Relaxed surfaces of Pd2Sb3Se (P-3m1)

Miller indices refer to the conventional cell with roughly a = 7.6 Å, c = 5.4 Å. A slab's termination, or an adsorbate's site, needn't be the most stable one. Unless it was free, the lattice is the bulk crystal's, which may come from another functional.

A (0001) slab with O added as an adsorbate (1 O, 8 Pd, 12 Sb and 4 Se atoms), relaxed in RPBE with the first 12 atoms held:
25
Lattice="7.9365 0 0 -3.9683 6.8732 0 0 0 22.6597" pbc="T T F"
Sb 2.047 1.182 5.952
Sb 5.889 1.182 5.952
Sb 3.968 4.509 5.952
Se 0 4.582 6.384
Pd 0 0 7.233
Pd 3.968 0.013 7.485
Pd 1.995 3.43 7.485
Pd 5.941 3.43 7.485
Se 3.968 2.291 8.549
Sb 0 2.154 8.866
Sb -2.103 5.796 8.866
Sb 2.103 5.796 8.866
Sb 1.909 1.102 11.19
Sb 6.081 1.011 11.324
Sb 3.917 4.761 11.324
Se 0.002 4.584 11.711
Pd 5.913 3.414 12.544
Pd 3.907 0.009 12.761
Pd 1.961 3.379 12.761
Pd 0.122 0.07 12.94
Se 4.046 2.336 13.756
Sb 1.993 5.733 14.112
Sb 0.449 2.101 14.676
Sb -1.924 6.211 14.676
O 1.832 1.058 15.753

A (0001) slab with O added as an adsorbate (1 O, 8 Pd, 12 Sb and 4 Se atoms), relaxed in RPBE with the first 12 atoms held:
25
Lattice="7.9365 0 0 -3.9683 6.8732 0 0 0 22.6597" pbc="T T F"
Sb 2.047 1.182 5.952
Sb 5.889 1.182 5.952
Sb 3.968 4.509 5.952
Se 0 4.582 6.384
Pd 0 0 7.233
Pd 3.968 0.013 7.485
Pd 1.995 3.43 7.485
Pd 5.941 3.43 7.485
Se 3.968 2.291 8.549
Sb 0 2.154 8.866
Sb -2.103 5.796 8.866
Sb 2.103 5.796 8.866
Sb 1.951 1.148 11.139
Sb 3.949 4.61 11.139
Sb 6.27 0.962 11.572
Se -0.091 4.635 11.583
Pd 1.918 3.475 12.555
Pd 3.855 0.012 12.747
Pd 5.885 3.529 12.747
Pd -3.484 6.594 12.854
Se 3.861 2.353 13.784
Sb -0.006 2.435 14.145
Sb 1.857 5.661 14.145
Sb -1.556 5.481 14.612
O 0.214 4.458 15.156

A (0001) slab (8 Pd, 12 Sb and 4 Se atoms), relaxed in RPBE with the first 12 atoms held:
24
Lattice="7.9365 0 0 -3.9683 6.8732 0 0 0 22.6597" pbc="T T F"
Sb 2.047 1.182 5.952
Sb 5.889 1.182 5.952
Sb 3.968 4.509 5.952
Se 0 4.582 6.384
Pd 0 0 7.233
Pd 3.968 0.013 7.485
Pd 1.995 3.43 7.485
Pd 5.941 3.43 7.485
Se 3.968 2.291 8.549
Sb 0 2.154 8.866
Sb -2.103 5.796 8.866
Sb 2.103 5.796 8.866
Sb 1.883 1.087 11.266
Sb 6.074 1.07 11.293
Sb 3.964 4.725 11.293
Se -0.006 4.579 11.596
Pd -1.978 3.44 12.67
Pd 1.967 3.441 12.665
Pd -0.005 6.856 12.665
Pd 0.028 0.016 12.906
Se 3.962 2.287 13.78
Sb -0.007 2.374 14.206
Sb -1.916 5.68 14.206
Sb 1.939 5.702 14.178
